Relaxed structures from a DFT study of a neutral C atom on As's site in clean GaAs(001)-c(4×4)β

They can include metastable forms and reference structures, such as a clean host or a free molecule. Learned potentials proposed many of the starting structures, and made any amorphous part.

A slab (As61CGa48H12, net moment 1 μB), relaxed in r2SCAN+rVV10 with the first 28 atoms held:
122
Lattice="11.2954 0 0 0 11.2954 0 0 0 32.5" pbc="T T F"
H 3.413 0.589 6
H 9.061 0.589 6
H 5.058 2.235 6
H 10.706 2.235 6
H 0.589 3.413 6
H 6.237 3.413 6
H 3.413 6.237 6
H 9.061 6.237 6
H 5.058 7.882 6
H 10.706 7.882 6
H 0.589 9.061 6
H 6.237 9.061 6
As 4.236 1.412 6.994
As 9.883 1.412 6.994
As 1.412 4.236 6.994
As 7.06 4.236 6.994
As 4.236 7.06 6.994
As 9.883 7.06 6.994
As 1.412 9.883 6.994
As 7.06 9.883 6.994
Ga 0 0 8.406
Ga 5.648 0 8.406
Ga 2.824 2.824 8.406
Ga 8.472 2.824 8.406
Ga 0 5.648 8.406
Ga 5.648 5.648 8.406
Ga 2.824 8.472 8.406
Ga 8.472 8.472 8.406
As 1.422 1.374 9.822
As 7.07 1.374 9.816
As 4.197 4.245 9.819
As 9.845 4.246 9.814
As 1.423 7.022 9.816
As 7.069 7.022 9.816
As 4.198 9.894 9.814
As 9.847 9.894 9.819
Ga 5.611 2.784 11.2
Ga 11.255 2.792 11.202
Ga 5.61 8.437 11.195
Ga 11.262 8.436 11.2
Ga 2.749 5.575 11.265
Ga 8.401 5.575 11.259
Ga 2.756 11.22 11.265
Ga 8.401 11.227 11.265
As 4.198 1.361 12.625
As 9.834 1.376 12.625
As 4.192 7.019 12.616
As 9.841 7.014 12.616
As 1.34 4.177 12.667
As 6.998 4.172 12.658
As 1.355 9.813 12.667
As 6.993 9.819 12.659
Ga 2.771 2.755 14.045
Ga 5.59 5.606 14.043
Ga 8.428 8.412 14.043
Ga 11.247 11.263 14.045
Ga 8.421 2.773 14.067
Ga 11.23 5.613 14.067
Ga 2.788 8.405 14.067
Ga 5.597 11.246 14.067
As 4.179 4.185 15.436
As 9.833 9.839 15.436
As 1.365 1.358 15.467
As 7.012 1.358 15.482
As 9.827 4.191 15.479
As 1.364 7.006 15.482
As 7.012 7.006 15.455
As 4.185 9.832 15.479
Ga 5.549 2.76 16.868
Ga 11.246 2.777 16.889
Ga 2.755 5.544 16.876
Ga 8.406 5.605 16.888
Ga 5.611 8.412 16.88
Ga 11.262 8.473 16.868
Ga 2.772 11.24 16.898
Ga 8.468 11.257 16.876
As 9.906 1.318 18.317
As 4.116 1.405 18.318
As 1.404 4.113 18.323
As 6.984 4.153 18.259
As 4.157 6.986 18.253
As 9.864 7.033 18.252
As 1.317 9.901 18.323
As 7.031 9.861 18.259
Ga 8.436 2.744 19.629
Ga 5.49 5.492 19.646
Ga 11.269 5.583 19.628
Ga 2.746 8.431 19.629
Ga 8.527 8.524 19.646
Ga 5.584 11.274 19.629
Ga 0.182 0.183 19.915
Ga 2.541 2.539 19.914
As 7.01 7.007 20.836
As 9.955 4.063 20.986
As 4.065 9.952 20.985
C 1.362 1.361 21.053
As 7.012 1.36 21.077
As 1.362 7.005 21.076
As 4.093 4.092 21.155
As 9.925 9.924 21.155
Ga 8.455 5.56 22.128
Ga 5.563 8.455 22.128
Ga 2.519 0.205 22.26
Ga 0.204 2.518 22.264
Ga 8.525 0.111 22.542
Ga 5.498 2.611 22.54
Ga 2.61 5.491 22.542
Ga 0.109 8.518 22.539
As 7.085 4.286 23.663
As 9.729 6.931 23.662
As 4.29 7.079 23.66
As 6.936 9.727 23.662
As 1.429 10 23.947
As 4.015 1.294 23.951
As 10.009 1.422 23.956
As 1.3 4.007 23.957
As 8.901 3.294 25.088
As 10.721 5.115 25.087
As 6.105 6.103 25.092
As 7.912 7.909 25.09
As 3.299 8.898 25.083
As 5.12 10.719 25.087

A slab (As61CGa48H12, net moment 0.2 μB), relaxed in r2SCAN+rVV10 with the first 28 atoms held:
122
Lattice="11.2954 0 0 0 11.2954 0 0 0 32.5" pbc="T T F"
H 3.413 0.589 6
H 9.061 0.589 6
H 5.058 2.235 6
H 10.706 2.235 6
H 0.589 3.413 6
H 6.237 3.413 6
H 3.413 6.237 6
H 9.061 6.237 6
H 5.058 7.882 6
H 10.706 7.882 6
H 0.589 9.061 6
H 6.237 9.061 6
As 4.236 1.412 6.994
As 9.883 1.412 6.994
As 1.412 4.236 6.994
As 7.06 4.236 6.994
As 4.236 7.06 6.994
As 9.883 7.06 6.994
As 1.412 9.883 6.994
As 7.06 9.883 6.994
Ga 0 0 8.406
Ga 5.648 0 8.406
Ga 2.824 2.824 8.406
Ga 8.472 2.824 8.406
Ga 0 5.648 8.406
Ga 5.648 5.648 8.406
Ga 2.824 8.472 8.406
Ga 8.472 8.472 8.406
As 1.414 1.378 9.817
As 7.073 1.374 9.819
As 4.198 4.249 9.822
As 9.847 4.242 9.812
As 1.423 7.025 9.816
As 7.065 7.024 9.812
As 4.201 9.886 9.816
As 9.849 9.894 9.818
Ga 5.611 2.784 11.202
Ga 11.25 2.789 11.21
Ga 8.402 5.578 11.249
Ga 5.611 8.427 11.207
Ga 11.268 8.443 11.201
Ga 2.76 5.594 11.274
Ga 2.763 11.235 11.252
Ga 8.416 11.234 11.274
As 4.195 1.366 12.618
As 9.839 7.015 12.599
As 6.997 9.821 12.649
As 9.843 1.378 12.657
As 1.346 4.177 12.652
As 7 4.176 12.65
As 4.2 7.022 12.654
As 1.364 9.831 12.653
Ga 2.775 2.773 14.046
Ga 11.227 5.608 14.036
Ga 8.431 8.41 14.029
Ga 8.396 2.776 14.083
Ga 5.594 5.572 14.075
Ga 2.806 8.466 14.079
Ga 5.596 11.242 14.056
Ga 11.289 11.272 14.072
As 1.37 7.016 15.414
As 7.014 7.011 15.448
As 9.835 9.843 15.412
As 1.435 1.351 15.501
As 6.944 1.383 15.482
As 4.204 4.125 15.478
As 9.83 4.195 15.464
As 4.178 9.904 15.523
Ga 11.277 2.779 16.845
Ga 2.765 5.575 16.796
Ga 11.293 8.472 16.803
Ga 8.412 11.256 16.797
Ga 8.387 5.583 16.872
Ga 5.616 8.44 16.856
Ga 5.356 2.543 17.031
Ga 3.002 0.191 17.07
As 9.843 1.338 18.218
C 4.188 1.386 18.215
As 1.462 4.125 18.242
As 6.926 4.096 18.199
As 4.159 6.991 18.214
As 9.875 7.044 18.209
As 1.403 9.91 18.202
As 6.974 9.934 18.239
Ga 5.368 0.207 19.367
Ga 3.016 2.537 19.422
Ga 8.401 2.749 19.591
Ga 5.518 5.5 19.6
Ga 0.017 5.585 19.578
Ga 2.745 8.438 19.594
Ga 8.49 8.544 19.584
Ga 11.271 11.249 19.663
As 7.018 7.017 20.767
As 9.909 4.125 20.913
As 4.133 9.967 20.866
As 6.942 1.349 20.968
As 1.44 1.382 20.97
As 1.367 7.016 21.04
As 4.141 4.077 21.08
As 9.874 9.877 21.151
Ga 5.605 8.48 22.036
Ga 8.438 5.604 22.082
Ga 0.01 2.766 22.417
Ga 8.479 0.16 22.464
Ga 5.512 2.586 22.508
Ga 2.595 5.456 22.468
Ga 0.144 8.522 22.535
Ga 2.761 11.251 22.455
As 4.32 7.069 23.548
As 7.077 4.313 23.614
As 9.716 6.956 23.631
As 6.958 9.719 23.617
As 4.115 1.261 24.047
As 9.912 1.459 23.979
As 1.283 4.1 24.04
As 1.465 9.915 24.059
As 6.092 6.12 25.026
As 8.829 3.373 25.102
As 10.655 5.207 25.124
As 7.913 7.922 25.06
As 3.387 8.774 25.099
As 5.209 10.625 25.123

A slab (As61CGa48H12, net moment 0.5 μB), relaxed in r2SCAN+rVV10 with the first 28 atoms held:
122
Lattice="11.2954 0 0 0 11.2954 0 0 0 32.5" pbc="T T F"
H 3.413 0.589 6
H 9.061 0.589 6
H 5.058 2.235 6
H 10.706 2.235 6
H 0.589 3.413 6
H 6.237 3.413 6
H 3.413 6.237 6
H 9.061 6.237 6
H 5.058 7.882 6
H 10.706 7.882 6
H 0.589 9.061 6
H 6.237 9.061 6
As 4.236 1.412 6.994
As 9.883 1.412 6.994
As 1.412 4.236 6.994
As 7.06 4.236 6.994
As 4.236 7.06 6.994
As 9.883 7.06 6.994
As 1.412 9.883 6.994
As 7.06 9.883 6.994
Ga 0 0 8.406
Ga 5.648 0 8.406
Ga 2.824 2.824 8.406
Ga 8.472 2.824 8.406
Ga 0 5.648 8.406
Ga 5.648 5.648 8.406
Ga 2.824 8.472 8.406
Ga 8.472 8.472 8.406
As 1.419 1.378 9.803
As 7.066 1.376 9.839
As 4.202 4.246 9.815
As 9.848 4.243 9.805
As 1.418 7.026 9.84
As 7.065 7.026 9.809
As 4.204 9.887 9.805
As 9.846 9.889 9.815
Ga 5.63 2.831 11.227
Ga 11.268 2.796 11.183
Ga 8.416 5.586 11.25
Ga 5.616 8.447 11.2
Ga 11.229 8.431 11.229
Ga 2.764 11.236 11.236
Ga 2.8 5.601 11.283
Ga 8.399 11.199 11.282
As 4.203 1.372 12.594
As 9.845 1.379 12.593
As 1.354 4.185 12.633
As 1.363 9.826 12.632
As 6.994 4.254 12.691
As 4.274 7.011 12.656
As 9.774 7.036 12.656
As 7.016 9.759 12.691
Ga 2.817 2.803 14.009
Ga 8.449 2.811 14.004
Ga 11.22 5.612 14.006
Ga 2.825 8.435 14.007
Ga 5.597 11.235 14.006
Ga 11.228 11.242 14.009
Ga 5.842 5.852 14.233
Ga 8.202 8.193 14.233
As 1.378 1.37 15.405
As 7.025 1.37 15.379
As 4.261 4.263 15.355
As 9.778 4.264 15.446
As 1.376 7.018 15.38
C 7.024 7.019 15.41
As 4.263 9.781 15.447
As 9.78 9.782 15.355
Ga 8.193 5.849 16.592
Ga 5.855 8.196 16.589
Ga 5.605 2.801 16.759
Ga 11.241 2.812 16.803
Ga 2.798 5.598 16.765
Ga 11.251 8.451 16.76
Ga 2.81 11.235 16.809
Ga 8.448 11.247 16.765
As 7.014 4.236 18.119
As 4.241 7.01 18.115
As 9.812 7.035 18.114
As 7.039 9.806 18.119
As 9.852 1.346 18.186
As 4.202 1.404 18.186
As 1.407 4.196 18.191
As 1.349 9.846 18.191
Ga 8.427 2.804 19.519
Ga 11.246 5.626 19.518
Ga 2.808 8.42 19.52
Ga 5.629 11.244 19.518
Ga 2.789 2.782 19.643
Ga 5.522 5.52 19.553
Ga 8.533 8.527 19.553
Ga 11.267 11.264 19.643
As 7.029 7.022 20.746
As 9.916 4.136 20.902
As 4.142 9.909 20.902
As 1.381 1.375 21.041
As 7.029 1.374 20.971
As 1.38 7.022 20.972
As 4.168 4.162 21.142
As 9.889 9.883 21.143
Ga 8.437 5.614 22.071
Ga 5.62 8.432 22.071
Ga 8.539 0.182 22.498
Ga 5.519 2.569 22.496
Ga 11.264 2.788 22.467
Ga 2.574 5.512 22.498
Ga 0.186 8.532 22.497
Ga 2.792 11.257 22.465
As 7.087 4.316 23.606
As 9.735 6.964 23.606
As 4.324 7.079 23.605
As 6.972 9.728 23.607
As 4.13 1.273 24.052
As 9.93 1.474 24.054
As 1.282 4.122 24.055
As 1.482 9.92 24.053
As 6.12 6.113 25.046
As 7.939 7.932 25.047
As 8.815 3.403 25.132
As 10.648 5.236 25.133
As 3.411 8.808 25.132
As 5.243 10.641 25.132

A slab (As61CGa48H12, net moment 0.5 μB), relaxed in r2SCAN+rVV10 with the first 28 atoms held:
122
Lattice="11.2954 0 0 0 11.2954 0 0 0 32.5" pbc="T T F"
H 3.413 0.589 6
H 9.061 0.589 6
H 5.058 2.235 6
H 10.706 2.235 6
H 0.589 3.413 6
H 6.237 3.413 6
H 3.413 6.237 6
H 9.061 6.237 6
H 5.058 7.882 6
H 10.706 7.882 6
H 0.589 9.061 6
H 6.237 9.061 6
As 4.236 1.412 6.994
As 9.883 1.412 6.994
As 1.412 4.236 6.994
As 7.06 4.236 6.994
As 4.236 7.06 6.994
As 9.883 7.06 6.994
As 1.412 9.883 6.994
As 7.06 9.883 6.994
Ga 0 0 8.406
Ga 5.648 0 8.406
Ga 2.824 2.824 8.406
Ga 8.472 2.824 8.406
Ga 0 5.648 8.406
Ga 5.648 5.648 8.406
Ga 2.824 8.472 8.406
Ga 8.472 8.472 8.406
As 1.416 1.38 9.807
As 7.07 1.378 9.813
As 4.2 4.241 9.841
As 9.85 4.241 9.809
As 1.418 7.022 9.814
As 7.067 7.024 9.805
As 4.202 9.89 9.802
As 9.851 9.889 9.842
Ga 5.657 2.803 11.227
Ga 11.27 2.793 11.202
Ga 8.409 5.593 11.25
Ga 5.619 8.445 11.181
Ga 11.258 8.404 11.229
Ga 2.766 11.234 11.236
Ga 2.726 5.576 11.281
Ga 8.423 11.274 11.283
As 4.201 1.373 12.595
As 4.201 7.024 12.591
As 1.36 9.829 12.634
As 7.007 9.827 12.631
As 9.832 1.45 12.658
As 1.288 4.194 12.693
As 7.078 4.169 12.691
As 9.86 6.95 12.656
Ga 2.77 2.772 13.999
Ga 5.629 5.625 13.997
Ga 2.777 8.404 14.018
Ga 8.436 8.402 14
Ga 5.627 11.281 14.018
Ga 11.259 11.291 14
Ga 8.674 3.021 14.237
Ga 11.014 5.38 14.237
As 1.311 1.438 15.429
As 7.087 1.435 15.358
As 4.196 4.201 15.378
C 9.842 4.201 15.419
As 1.312 6.956 15.358
As 7.088 6.954 15.431
As 4.199 9.844 15.429
As 9.843 9.847 15.379
Ga 11.031 3.022 16.584
Ga 8.66 5.383 16.588
Ga 5.625 2.78 16.761
Ga 2.759 5.605 16.766
Ga 5.655 8.399 16.814
Ga 11.275 8.428 16.761
Ga 2.752 11.293 16.81
Ga 8.441 11.285 16.766
As 9.866 1.418 18.124
As 1.334 4.183 18.128
As 7.067 4.182 18.121
As 9.867 6.982 18.116
As 4.196 1.411 18.188
As 4.169 6.998 18.179
As 1.342 9.852 18.193
As 7.051 9.879 18.184
Ga 5.571 5.523 19.525
Ga 8.531 8.479 19.525
Ga 11.252 0.012 19.595
Ga 2.745 2.797 19.594
Ga 8.425 2.756 19.552
Ga 11.294 5.629 19.551
Ga 2.765 8.435 19.571
Ga 5.615 11.288 19.571
As 7.028 7.023 20.755
As 9.915 4.137 20.902
As 4.132 9.919 20.922
As 1.373 1.383 21.025
As 7.024 1.379 21.028
As 1.377 7.028 21.028
As 4.163 4.167 21.093
As 9.884 9.888 21.093
Ga 8.442 5.61 22.077
Ga 5.616 8.437 22.078
Ga 8.541 0.154 22.505
Ga 5.494 2.594 22.502
Ga 11.263 2.79 22.46
Ga 2.601 5.509 22.505
Ga 0.163 8.558 22.503
Ga 2.775 11.275 22.47
As 7.075 4.327 23.609
As 9.724 6.977 23.61
As 4.327 7.083 23.616
As 6.968 9.724 23.618
As 9.935 1.467 24.047
As 1.29 4.116 24.049
As 4.109 1.293 24.058
As 1.462 9.942 24.06
As 8.816 3.398 25.119
As 10.652 5.235 25.12
As 6.118 6.117 25.063
As 7.932 7.932 25.064
As 3.396 8.821 25.129
As 5.229 10.655 25.129

A slab (As61CGa48H12), relaxed in r2SCAN+rVV10 with the first 28 atoms held:
122
Lattice="11.2954 0 0 0 11.2954 0 0 0 32.5" pbc="T T F"
H 3.413 0.589 6
H 9.061 0.589 6
H 5.058 2.235 6
H 10.706 2.235 6
H 0.589 3.413 6
H 6.237 3.413 6
H 3.413 6.237 6
H 9.061 6.237 6
H 5.058 7.882 6
H 10.706 7.882 6
H 0.589 9.061 6
H 6.237 9.061 6
As 4.236 1.412 6.994
As 9.883 1.412 6.994
As 1.412 4.236 6.994
As 7.06 4.236 6.994
As 4.236 7.06 6.994
As 9.883 7.06 6.994
As 1.412 9.883 6.994
As 7.06 9.883 6.994
Ga 0 0 8.406
Ga 5.648 0 8.406
Ga 2.824 2.824 8.406
Ga 8.472 2.824 8.406
Ga 0 5.648 8.406
Ga 5.648 5.648 8.406
Ga 2.824 8.472 8.406
Ga 8.472 8.472 8.406
As 1.417 1.379 9.837
As 7.065 1.378 9.814
As 4.202 4.241 9.812
As 9.847 4.241 9.809
As 1.419 7.026 9.807
As 7.065 7.025 9.835
As 4.202 9.894 9.809
As 9.849 9.891 9.812
Ga 5.615 2.799 11.209
Ga 11.228 2.785 11.221
Ga 2.761 5.59 11.247
Ga 11.27 8.442 11.192
Ga 5.629 8.481 11.217
Ga 8.4 5.552 11.27
Ga 2.802 11.248 11.274
Ga 8.416 11.233 11.26
As 1.35 4.176 12.635
As 4.208 7.031 12.594
As 9.839 7.017 12.593
As 1.366 9.836 12.635
As 4.266 1.355 12.657
As 9.781 1.397 12.658
As 7.023 4.122 12.689
As 6.986 9.892 12.691
Ga 2.809 2.776 14.002
Ga 5.607 5.604 14.001
Ga 11.208 5.582 14.02
Ga 8.439 8.443 13.999
Ga 2.836 8.464 14.019
Ga 11.236 11.271 14.001
Ga 5.834 0.193 14.232
Ga 8.209 2.558 14.232
As 1.376 1.372 15.412
C 7.022 1.372 15.382
As 4.264 4.133 15.403
As 9.774 4.138 15.411
As 1.376 7.019 15.376
As 7.024 7.02 15.415
As 4.264 9.91 15.41
As 9.774 9.914 15.402
Ga 8.203 0.201 16.546
Ga 5.844 2.551 16.543
Ga 11.242 8.478 16.746
Ga 11.245 2.788 16.817
Ga 2.806 5.572 16.752
Ga 8.428 5.601 16.831
Ga 5.622 8.448 16.825
Ga 2.803 11.263 16.823
As 9.78 1.33 18.124
As 4.269 1.424 18.126
As 6.985 4.099 18.123
As 7.063 9.946 18.124
As 1.408 4.195 18.192
As 4.167 6.996 18.178
As 9.883 7.054 18.178
As 1.343 9.851 18.192
Ga 5.531 5.487 19.526
Ga 8.519 8.563 19.526
Ga 2.831 2.779 19.597
Ga 8.439 2.767 19.553
Ga 11.294 5.625 19.571
Ga 2.757 8.425 19.571
Ga 5.613 11.284 19.554
Ga 11.218 11.271 19.595
As 7.026 7.024 20.699
As 9.917 4.138 20.91
As 4.134 9.912 20.909
As 1.377 1.376 20.981
As 7.026 1.377 21.021
As 1.378 7.024 21.041
As 4.171 4.159 21.135
As 9.879 9.891 21.136
Ga 8.433 5.629 22.056
Ga 5.617 8.419 22.055
Ga 11.282 2.782 22.448
Ga 2.767 11.266 22.448
Ga 8.536 0.169 22.518
Ga 5.515 2.585 22.517
Ga 2.596 5.502 22.522
Ga 0.158 8.546 22.521
As 7.087 4.333 23.601
As 9.719 6.969 23.609
As 4.331 7.079 23.608
As 6.964 9.715 23.6
As 4.104 1.281 24.044
As 9.947 1.472 24.046
As 1.29 4.105 24.057
As 1.465 9.942 24.056
As 8.824 3.403 25.115
As 10.654 5.233 25.121
As 6.121 6.115 25.06
As 7.929 7.933 25.06
As 3.397 8.815 25.121
As 5.226 10.646 25.114

A slab (As61CGa48H12, net moment 0.5 μB), relaxed in r2SCAN+rVV10 with the first 28 atoms held:
122
Lattice="11.2954 0 0 0 11.2954 0 0 0 32.5" pbc="T T F"
H 3.413 0.589 6
H 9.061 0.589 6
H 5.058 2.235 6
H 10.706 2.235 6
H 0.589 3.413 6
H 6.237 3.413 6
H 3.413 6.237 6
H 9.061 6.237 6
H 5.058 7.882 6
H 10.706 7.882 6
H 0.589 9.061 6
H 6.237 9.061 6
As 4.236 1.412 6.994
As 9.883 1.412 6.994
As 1.412 4.236 6.994
As 7.06 4.236 6.994
As 4.236 7.06 6.994
As 9.883 7.06 6.994
As 1.412 9.883 6.994
As 7.06 9.883 6.994
Ga 0 0 8.406
Ga 5.648 0 8.406
Ga 2.824 2.824 8.406
Ga 8.472 2.824 8.406
Ga 0 5.648 8.406
Ga 5.648 5.648 8.406
Ga 2.824 8.472 8.406
Ga 8.472 8.472 8.406
As 1.417 1.379 9.811
As 7.065 1.378 9.84
As 4.198 4.241 9.816
As 9.852 4.24 9.805
As 1.418 7.024 9.839
As 7.066 7.026 9.802
As 4.2 9.891 9.806
As 9.851 9.895 9.815
Ga 5.581 2.783 11.229
Ga 11.263 2.8 11.202
Ga 8.411 5.589 11.234
Ga 5.621 8.443 11.18
Ga 11.278 8.48 11.227
Ga 2.75 5.551 11.282
Ga 2.769 11.233 11.252
Ga 8.448 11.249 11.284
As 7.009 4.182 12.63
As 4.2 7.025 12.591
As 9.848 7.022 12.592
As 7.003 9.831 12.631
As 4.129 1.386 12.659
As 9.918 1.366 12.659
As 1.366 4.115 12.693
As 1.348 9.898 12.694
Ga 8.467 2.794 14.008
Ga 5.58 5.594 14.01
Ga 11.237 5.593 14.007
Ga 2.808 8.453 14.005
Ga 8.465 8.451 14.01
Ga 5.577 11.253 14.007
Ga 0.194 0.204 14.23
Ga 2.554 2.546 14.23
C 1.376 1.372 15.405
As 7.024 1.371 15.381
As 4.132 4.136 15.356
As 9.906 4.138 15.449
As 1.377 7.019 15.38
As 7.025 7.019 15.41
As 4.134 9.908 15.448
As 9.907 9.91 15.355
Ga 2.548 0.199 16.587
Ga 0.204 2.552 16.583
Ga 5.587 2.786 16.761
Ga 2.781 5.583 16.766
Ga 8.452 5.592 16.818
Ga 5.597 8.456 16.811
Ga 11.268 8.466 16.76
Ga 8.461 11.263 16.766
As 4.129 1.393 18.124
As 9.921 1.359 18.126
As 1.393 4.125 18.13
As 1.36 9.919 18.13
As 7 4.164 18.184
As 4.167 7 18.179
As 9.884 7.048 18.178
As 7.048 9.88 18.184
Ga 5.575 0.001 19.52
Ga 8.475 2.752 19.522
Ga 0 5.576 19.52
Ga 2.756 8.473 19.521
Ga 2.796 2.792 19.623
Ga 5.529 5.53 19.574
Ga 8.522 8.519 19.575
Ga 11.256 11.256 19.623
As 7.027 7.023 20.765
As 9.922 4.128 20.906
As 4.13 9.92 20.906
As 1.379 1.376 21.024
As 7.026 1.375 20.975
As 1.379 7.023 20.974
As 4.166 4.164 21.142
As 9.886 9.884 21.142
Ga 8.444 5.605 22.076
Ga 5.608 8.443 22.076
Ga 8.525 0.169 22.5
Ga 5.528 2.583 22.5
Ga 11.273 2.778 22.465
Ga 2.585 5.524 22.5
Ga 0.171 8.522 22.499
Ga 2.779 11.27 22.465
As 7.088 4.32 23.615
As 9.729 6.961 23.614
As 4.323 7.085 23.613
As 6.965 9.726 23.615
As 4.13 1.282 24.046
As 9.924 1.468 24.046
As 1.286 4.126 24.048
As 1.471 9.919 24.046
As 8.82 3.398 25.133
As 10.651 5.231 25.134
As 6.118 6.115 25.055
As 7.934 7.931 25.056
As 3.401 8.816 25.133
As 5.234 10.648 25.134

A slab (As61CGa48H12, net moment 0.8 μB), relaxed in r2SCAN+rVV10 with the first 28 atoms held:
122
Lattice="11.2954 0 0 0 11.2954 0 0 0 32.5" pbc="T T F"
H 3.413 0.589 6
H 9.061 0.589 6
H 5.058 2.235 6
H 10.706 2.235 6
H 0.589 3.413 6
H 6.237 3.413 6
H 3.413 6.237 6
H 9.061 6.237 6
H 5.058 7.882 6
H 10.706 7.882 6
H 0.589 9.061 6
H 6.237 9.061 6
As 4.236 1.412 6.994
As 9.883 1.412 6.994
As 1.412 4.236 6.994
As 7.06 4.236 6.994
As 4.236 7.06 6.994
As 9.883 7.06 6.994
As 1.412 9.883 6.994
As 7.06 9.883 6.994
Ga 0 0 8.406
Ga 5.648 0 8.406
Ga 2.824 2.824 8.406
Ga 8.472 2.824 8.406
Ga 0 5.648 8.406
Ga 5.648 5.648 8.406
Ga 2.824 8.472 8.406
Ga 8.472 8.472 8.406
As 1.421 1.375 9.818
As 7.07 1.374 9.816
As 4.199 4.246 9.818
As 9.846 4.246 9.814
As 1.422 7.022 9.816
As 7.068 7.023 9.82
As 4.198 9.894 9.814
As 9.846 9.892 9.818
Ga 5.615 2.789 11.202
Ga 11.258 2.791 11.2
Ga 5.609 8.44 11.202
Ga 11.26 8.434 11.202
Ga 2.755 5.58 11.264
Ga 8.405 5.576 11.264
Ga 2.756 11.225 11.262
Ga 8.4 11.225 11.264
As 4.198 1.367 12.619
As 9.839 1.373 12.619
As 4.191 7.023 12.623
As 9.846 7.012 12.624
As 1.348 4.176 12.661
As 7.003 4.17 12.665
As 1.353 9.818 12.661
As 6.993 9.824 12.665
Ga 2.783 2.766 14.045
Ga 5.601 5.616 14.048
Ga 8.423 8.406 14.049
Ga 11.241 11.256 14.045
Ga 8.432 2.763 14.068
Ga 11.244 5.605 14.068
Ga 2.78 8.416 14.068
Ga 5.591 11.259 14.067
As 4.191 4.193 15.439
As 9.83 9.833 15.439
As 1.37 1.358 15.454
As 7.015 1.359 15.485
As 9.837 4.186 15.475
As 1.368 7.006 15.485
As 7.016 7.006 15.471
As 4.185 9.838 15.474
Ga 5.597 2.805 16.874
Ga 11.26 2.767 16.878
Ga 2.801 5.589 16.881
Ga 8.424 5.592 16.898
Ga 5.601 8.426 16.891
Ga 11.222 8.43 16.874
Ga 2.767 11.25 16.886
Ga 8.428 11.215 16.882
As 9.848 1.331 18.267
As 4.187 1.388 18.267
As 1.396 4.175 18.274
As 6.988 4.209 18.307
As 4.223 6.98 18.301
As 9.811 7.035 18.3
As 1.339 9.835 18.273
As 7.042 9.8 18.307
Ga 8.429 2.764 19.64
Ga 11.254 5.597 19.64
Ga 2.769 8.412 19.64
Ga 5.605 11.254 19.64
Ga 2.807 2.795 19.726
Ga 11.225 11.217 19.725
Ga 5.78 5.773 19.81
Ga 8.249 8.239 19.81
C 7.019 7.002 20.831
As 9.827 4.195 21.007
As 4.212 9.809 21.002
As 1.368 1.358 21.095
As 7.022 1.355 21.077
As 1.371 7 21.078
As 4.226 4.214 21.162
As 9.808 9.794 21.16
Ga 8.202 5.818 21.914
Ga 5.832 8.188 21.915
Ga 5.512 2.609 22.548
Ga 11.228 2.796 22.513
Ga 0.117 8.509 22.548
Ga 2.802 11.214 22.498
Ga 8.533 0.11 22.555
Ga 2.611 5.485 22.556
As 7.072 4.365 23.557
As 9.655 6.947 23.557
As 4.382 7.047 23.557
As 6.972 9.637 23.558
As 4.151 1.234 24.068
As 9.899 1.464 24.087
As 1.263 4.12 24.092
As 1.489 9.869 24.071
As 8.771 3.423 25.082
As 10.597 5.25 25.083
As 6.104 6.085 25.066
As 7.935 7.915 25.066
As 3.442 8.751 25.078
As 5.268 10.578 25.077
